Relaxed surfaces of PdSiI4 (I-4)

Miller indices refer to the conventional cell with roughly a = 6.0 Å, c = 11.5 Å. A slab's termination, or an adsorbate's site, needn't be the most stable one. Unless it was free, the lattice is the bulk crystal's, which may come from another functional.

A (101) slab (12 I, 3 Pd and 3 Si atoms), relaxed in r2SCAN+rVV10 with the first 6 atoms held:
18
Lattice="6.0611 0 0 -3.0305 6.5109 0 0 0 28.8654" pbc="T T F"
I -1.356 5.684 12.504
Pd 3.031 3.69 13.158
I 4.537 1.618 13.96
Si 0 6.24 14.499
I 1.356 4.281 15.171
I 1.524 0.355 16.361
I 1.74 1.926 7.097
I -1.414 4.277 8.497
Pd 0.51 0.099 8.579
Si 3.057 2.462 9.137
I 4.361 0.47 9.855
I 1.567 3.193 10.976
I 4.696 2.86 17.924
Pd 3.026 0.844 18.523
I 1.534 5.282 19.299
Si 0.032 3.414 19.885
I 1.341 1.421 20.544
I -1.371 4.048 21.79

A (100) slab (20 I, 5 Pd and 5 Si atoms), relaxed in r2SCAN+rVV10:
30
Lattice="6.0611 0 0 0 11.5253 0 0 0 29.4154" pbc="T T F"
I 1.641 1.454 7.089
I 4.395 4.29 7.278
Si 2.942 2.876 8.654
Pd 0.407 0.467 9.224
I 1.462 4.311 10.011
I 4.282 1.438 10.173
I 4.737 7.159 10.178
I 1.582 9.93 10.229
Pd 3.022 5.725 11.68
Si 0.033 8.604 11.665
I 4.591 10.063 12.985
I 1.662 1.433 13.195
I 1.379 7.205 13.201
I 4.533 4.261 13.35
Si 3.031 2.835 14.708
Pd 0 11.491 14.708
I 1.528 4.261 16.066
I 4.399 1.433 16.22
I 4.682 7.205 16.215
I 1.47 10.063 16.431
Pd 3.039 5.725 17.736
Si 6.029 8.604 17.75
I 1.779 1.438 19.242
I 1.324 7.159 19.238
I 4.48 9.93 19.186
I 4.599 4.311 19.405
Pd 5.654 0.467 20.192
Si 3.119 2.876 20.762
I 1.666 4.29 22.138
I 4.42 1.454 22.326

A (112) slab (20 I, 5 Pd and 5 Si atoms), relaxed in r2SCAN+rVV10 with the first 12 atoms held:
30
Lattice="7.1817 0 0 0 8.5716 0 0 0 31.4415" pbc="T T F"
Pd 2.066 0 13.051
Si 5.657 2.143 13.051
I 3.309 2.249 13.828
I 6.861 4.167 13.814
I 6.734 0.119 13.985
I 3.167 6.322 14.018
Pd 6.69 4.286 16.49
Si 3.099 6.429 16.49
I 0.751 6.535 17.267
I 4.303 8.453 17.253
I 4.176 4.404 17.424
I 0.61 2.036 17.457
I 1.518 6.311 7.077
Si 1.159 6.43 9.495
I 5.913 6.65 10.021
Pd 4.629 4.446 10.449
I 2.349 8.425 10.37
I 2.052 4.36 10.55
I 5.767 2.063 10.582
Pd 4.091 0.048 19.917
Si 0.533 2.111 19.931
I 5.363 2.291 20.689
I 1.815 4.111 20.707
I 1.552 0.057 20.852
I 5.168 6.411 20.983
Pd 1.171 5.11 23.012
Si 5.113 6.574 23.44
I 6.258 0.006 24.257
I 2.758 6.724 24.256
I 6.14 4.514 24.367

A (103) slab (20 I, 5 Pd and 5 Si atoms), relaxed in r2SCAN+rVV10 with the first 12 atoms held:
30
Lattice="6.0611 0 0 -3.0305 10.7641 0 0 0 30.1671" pbc="T T F"
I 1.356 5.154 12.425
Si 0 7.187 12.818
I 1.507 9.093 13.293
Pd 3.031 0.525 13.63
I 4.705 2.58 14.057
I -1.507 6.803 14.745
I 1.356 0.035 15.67
Si 0 2.068 16.063
I 1.507 3.974 16.537
Pd 0 6.17 16.875
I 1.674 8.225 17.301
I 4.554 1.683 17.989
I 1.522 1.985 7.719
I 2.679 6.65 7.676
I 1.194 9.827 8.831
Pd 5.303 1.456 9.44
Si 3.11 1.3 9.5
Pd 2.375 5.909 10.119
I 4.239 3.773 10.176
I -1.428 7.538 10.829
I 1.535 0.994 11.434
I 4.361 5.639 18.869
Si 2.996 7.65 19.325
I -1.529 9.514 19.879
Pd 0.171 1.04 20.056
I 1.757 3.108 20.529
I 1.542 7.192 21.219
I 4.435 0.518 21.99
Si 2.991 2.518 22.743
I 4.651 4.4 22.941

A (101) slab (16 I, 4 Pd and 4 Si atoms), relaxed in r2SCAN+rVV10 with the first 9 atoms held:
24
Lattice="6.0611 0 0 -3.0305 6.5109 0 0 0 34.2299" pbc="T T F"
I 4.537 1.618 13.96
Si 0 6.24 14.499
I 1.356 4.281 15.171
I 1.524 0.355 16.361
I 4.705 2.862 17.869
Pd 3.031 0.869 18.523
I 1.507 5.308 19.325
Si 0 3.419 19.864
I 1.356 1.46 20.536
I 1.747 1.921 7.101
I -1.41 4.274 8.5
Pd 0.514 0.096 8.583
Si 3.06 2.461 9.143
I 4.366 0.469 9.862
I 1.57 3.192 10.983
I -1.375 5.714 12.506
Pd 3.033 3.696 13.164
I -1.498 4.046 21.733
I 4.701 0.039 23.292
Pd 0.001 4.535 23.895
I 1.539 2.461 24.668
Si 0.036 0.594 25.254
I -1.685 5.112 25.913
I 4.693 1.227 27.158
